Relaxed structures: P63/mmc BaNiO3(10-10) on P63/mmc CuAlO2(11-20)

2 cells of BaNiO3(10-10) on 1 of CuAlO2(11-20), with [0001] along [1-100]; the film is strained by +3.0% and +0.6% in the plane and −0.6% along its normal. The learned potential PET-MAD placed the film on the substrate, for up to three pairs of terminations. DFT then relaxed up to 6 Å on each side of the interface, with the rest of the substrate held and the rest of the film rigid, and the same atoms of each slab alone.

The interface (26 Al, 20 Ba, 26 Cu, 20 Ni and 112 O atoms), relaxed in r2SCAN+rVV10:
204
Lattice="4.9078 0 0 0 11.297 0 0 0 56" pbc="T T F"
O 3.458 0.955 7.372
Cu 3.478 2.82 7.442
O 3.457 4.684 7.377
O 1.452 6.603 7.374
Cu 1.434 8.467 7.445
O 1.451 10.332 7.379
Al 0 5.644 7.63
Al 0.001 11.294 7.63
Al 2.454 5.647 8.71
Al 2.454 11.295 8.709
O 0.875 0.986 8.862
Cu 0.852 2.822 8.914
O 0.873 4.658 8.865
O 4.035 6.635 8.863
Cu 4.055 8.471 8.914
O 4.035 10.308 8.864
O 3.286 0.959 10.241
O 3.285 4.687 10.243
O 1.622 6.607 10.242
O 1.622 10.338 10.242
Al 4.907 -0.001 10.307
Cu 3.289 2.823 10.252
Al 4.907 5.649 10.308
Cu 1.621 8.473 10.252
Al 2.454 0 11.657
O 0.822 0.966 11.69
Cu 0.823 2.824 11.69
O 0.821 4.681 11.691
Al 2.454 5.649 11.657
O 4.088 6.616 11.691
Cu 4.088 8.473 11.69
O 4.087 10.33 11.69
Al 0 0 13.1
O 3.272 0.963 13.1
Cu 3.272 2.824 13.1
O 3.272 4.686 13.1
Al 0 5.649 13.1
O 1.636 6.611 13.1
Cu 1.636 8.473 13.1
O 1.636 10.334 13.1
Al 2.454 0 14.517
O 0.818 0.963 14.517
Cu 0.818 2.824 14.517
O 0.818 4.686 14.517
Al 2.454 5.649 14.517
O 4.09 6.611 14.517
Cu 4.09 8.473 14.517
O 4.09 10.334 14.517
Al 0 0 15.934
O 3.272 0.963 15.934
Cu 3.272 2.824 15.934
O 3.272 4.686 15.934
Al 0 5.649 15.934
O 1.636 6.611 15.934
Cu 1.636 8.473 15.934
O 1.636 10.334 15.934
Al 2.454 0 17.351
O 0.818 0.963 17.351
Cu 0.818 2.824 17.351
O 0.818 4.686 17.351
Al 2.454 5.649 17.351
O 4.09 6.611 17.351
Cu 4.09 8.473 17.351
O 4.09 10.334 17.351
Al 0 0 18.767
O 3.272 0.963 18.767
Cu 3.272 2.824 18.767
O 3.272 4.686 18.767
Al 0 5.649 18.767
O 1.636 6.611 18.767
Cu 1.636 8.473 18.767
O 1.636 10.334 18.767
Al 2.454 -0.001 20.201
O 0.816 0.971 20.185
Cu 0.816 2.824 20.17
O 0.816 4.677 20.184
Al 2.454 5.648 20.201
O 4.093 6.619 20.185
Cu 4.093 8.472 20.17
O 4.093 10.326 20.184
O 3.282 0.956 21.591
Cu 3.285 2.822 21.556
O 3.282 4.689 21.589
Al 0 5.647 21.61
O 1.627 6.605 21.591
Cu 1.623 8.471 21.554
O 1.627 10.337 21.589
Al 0.001 11.295 21.61
Cu 0.84 2.82 22.922
Cu 4.07 8.468 22.923
O 0.849 0.984 23.049
O 0.852 4.657 23.044
O 4.061 6.632 23.048
O 4.058 10.305 23.043
Al 2.456 5.646 23.118
Al 2.454 11.295 23.118
Cu 1.632 8.469 24.148
Cu 3.285 2.82 24.155
O 3.401 1.016 24.336
O 3.398 4.623 24.332
O 1.508 6.665 24.335
O 1.512 10.271 24.331
Al 0.004 5.636 24.409
Al 4.906 11.284 24.409
O 0.022 5.614 26.279
O 4.901 11.262 26.279
Ba 0.429 2.795 26.381
Ba 4.523 8.443 26.384
O 2.429 1.213 27.136
O 2.461 4.361 27.138
O 2.498 6.863 27.135
O 2.466 10.008 27.136
Ni 1.266 5.631 27.764
Ni 3.692 5.596 27.765
Ni 1.235 11.244 27.765
Ni 3.66 11.279 27.764
O 0.002 1.205 28.468
O 0.035 4.375 28.471
O 0.016 6.854 28.47
O 4.89 10.023 28.473
O 2.478 5.614 29.201
O 2.445 11.262 29.201
Ba 2.657 2.789 29.428
Ba 2.333 8.438 29.428
Ba 0.05 5.614 31
Ba 0.052 11.263 31
O 0.076 2.789 31.191
O 0.076 8.437 31.191
O 2.529 1.556 31.908
O 2.53 4.022 31.904
O 2.529 7.205 31.908
O 2.53 9.671 31.904
Ni 1.303 2.79 32.624
Ni 3.757 2.79 32.623
Ni 1.303 8.439 32.624
Ni 3.757 8.439 32.623
O 0.075 1.557 33.342
O 0.077 4.024 33.34
O 0.075 7.206 33.342
O 0.077 9.672 33.34
O 2.53 2.791 34.056
O 2.53 8.439 34.056
Ba 2.53 5.614 34.232
Ba 2.53 11.262 34.232
Ba 0.076 2.79 35.849
Ba 0.076 8.438 35.849
O 0.076 5.613 36.025
O 0.076 11.262 36.025
O 2.53 1.198 36.738
O 2.529 4.38 36.742
O 2.53 6.846 36.738
O 2.529 10.029 36.742
Ni 1.303 5.614 37.458
Ni 3.757 5.614 37.457
Ni 1.303 11.263 37.458
Ni 3.757 11.263 37.457
O 0.077 1.199 38.174
O 0.075 4.382 38.175
O 0.077 6.848 38.174
O 0.075 10.03 38.175
O 2.53 5.615 38.89
O 2.53 11.264 38.89
Ba 2.53 2.79 39.066
Ba 2.53 8.438 39.066
Ba 0.076 5.614 40.683
Ba 0.076 11.263 40.683
O 0.076 2.789 40.859
O 0.076 8.437 40.859
O 2.529 1.556 41.576
O 2.53 4.022 41.572
O 2.529 7.205 41.576
O 2.53 9.671 41.572
Ni 1.303 2.79 42.291
Ni 3.757 2.79 42.291
Ni 1.303 8.439 42.291
Ni 3.757 8.439 42.291
O 0.075 1.557 43.009
O 0.077 4.024 43.008
O 0.075 7.206 43.009
O 0.077 9.672 43.008
O 2.53 2.791 43.724
O 2.53 8.439 43.724
Ba 2.53 5.614 43.9
Ba 2.53 11.262 43.9
Ba 0.071 2.79 45.495
Ba 0.071 8.438 45.495
O 0.084 5.616 45.732
O 0.084 11.265 45.732
O 2.537 1.217 46.459
O 2.537 4.365 46.461
O 2.537 6.866 46.459
O 2.537 10.013 46.461
Ni 1.301 5.616 47.186
Ni 3.771 5.616 47.187
Ni 1.301 11.265 47.186
Ni 3.771 11.265 47.187
O 0.083 1.23 47.86
O 0.083 4.351 47.858
O 0.083 6.878 47.86
O 0.083 10 47.858
Ba 2.525 2.795 48.567
O 2.534 5.615 48.584
Ba 2.525 8.443 48.567
O 2.534 11.264 48.584

The strained slab of P63/mmc BaNiO3(10-10) alone (20 Ba, 20 Ni and 60 O atoms), relaxed in r2SCAN+rVV10:
100
Lattice="4.9078 0 0 0 11.297 0 0 0 35.84" pbc="T T F"
Ba 0.012 2.788 6.831
O 0.321 5.612 6.816
Ba 0.012 8.436 6.831
O 4.592 11.26 6.817
O 2.119 1.218 7.536
O 2.792 4.357 7.534
O 2.792 6.866 7.535
O 2.12 10.005 7.536
Ni 1.562 5.612 8.204
Ni 4.003 5.612 8.217
Ni 0.91 11.26 8.218
Ni 3.351 11.26 8.205
O 4.576 1.205 8.93
O 0.337 4.37 8.93
O 0.337 6.853 8.93
O 4.576 10.019 8.931
O 2.783 5.611 9.657
O 2.129 11.26 9.657
Ba 2.47 2.787 9.9
Ba 2.476 8.432 9.9
Ba 0.044 5.61 11.46
Ba 0.012 11.259 11.463
O 0.074 2.785 11.664
O 0.074 8.433 11.664
O 2.527 1.552 12.382
O 2.528 4.018 12.377
O 2.527 7.201 12.382
O 2.528 9.667 12.377
Ni 1.301 2.786 13.097
Ni 3.755 2.786 13.097
Ni 1.301 8.435 13.097
Ni 3.755 8.435 13.097
O 0.073 1.554 13.815
O 0.074 4.02 13.813
O 0.073 7.202 13.815
O 0.074 9.668 13.813
O 2.528 2.787 14.529
O 2.528 8.435 14.529
Ba 2.527 5.61 14.705
Ba 2.527 11.258 14.705
Ba 0.073 2.786 16.322
Ba 0.073 8.434 16.322
O 0.074 5.609 16.498
O 0.074 11.258 16.498
O 2.528 1.194 17.211
O 2.527 4.377 17.215
O 2.528 6.843 17.211
O 2.527 10.025 17.215
Ni 1.301 5.611 17.931
Ni 3.755 5.611 17.93
Ni 1.301 11.259 17.931
Ni 3.755 11.259 17.93
O 0.074 1.195 18.647
O 0.073 4.378 18.649
O 0.074 6.844 18.647
O 0.073 10.026 18.649
O 2.528 5.611 19.363
O 2.528 11.26 19.363
Ba 2.527 2.786 19.539
Ba 2.527 8.434 19.539
Ba 0.073 5.61 21.156
Ba 0.073 11.259 21.156
O 0.074 2.785 21.332
O 0.074 8.433 21.332
O 2.527 1.552 22.049
O 2.528 4.018 22.045
O 2.527 7.201 22.049
O 2.528 9.667 22.045
Ni 1.301 2.786 22.765
Ni 3.755 2.786 22.764
Ni 1.301 8.435 22.765
Ni 3.755 8.435 22.764
O 0.073 1.554 23.482
O 0.074 4.02 23.481
O 0.073 7.202 23.482
O 0.074 9.668 23.481
O 2.528 2.787 24.197
O 2.528 8.435 24.197
Ba 2.527 5.61 24.373
Ba 2.527 11.258 24.373
Ba 0.068 2.786 25.968
Ba 0.068 8.434 25.968
O 0.081 5.612 26.205
O 0.081 11.261 26.205
O 2.535 1.213 26.932
O 2.534 4.361 26.934
O 2.535 6.862 26.932
O 2.534 10.009 26.934
Ni 1.298 5.612 27.659
Ni 3.768 5.612 27.66
Ni 1.298 11.261 27.659
Ni 3.768 11.261 27.66
O 0.081 1.226 28.333
O 0.08 4.348 28.331
O 0.081 6.874 28.333
O 0.08 9.996 28.331
Ba 2.522 2.791 29.04
Ba 2.522 8.439 29.04
O 2.532 5.611 29.058
O 2.532 11.26 29.058
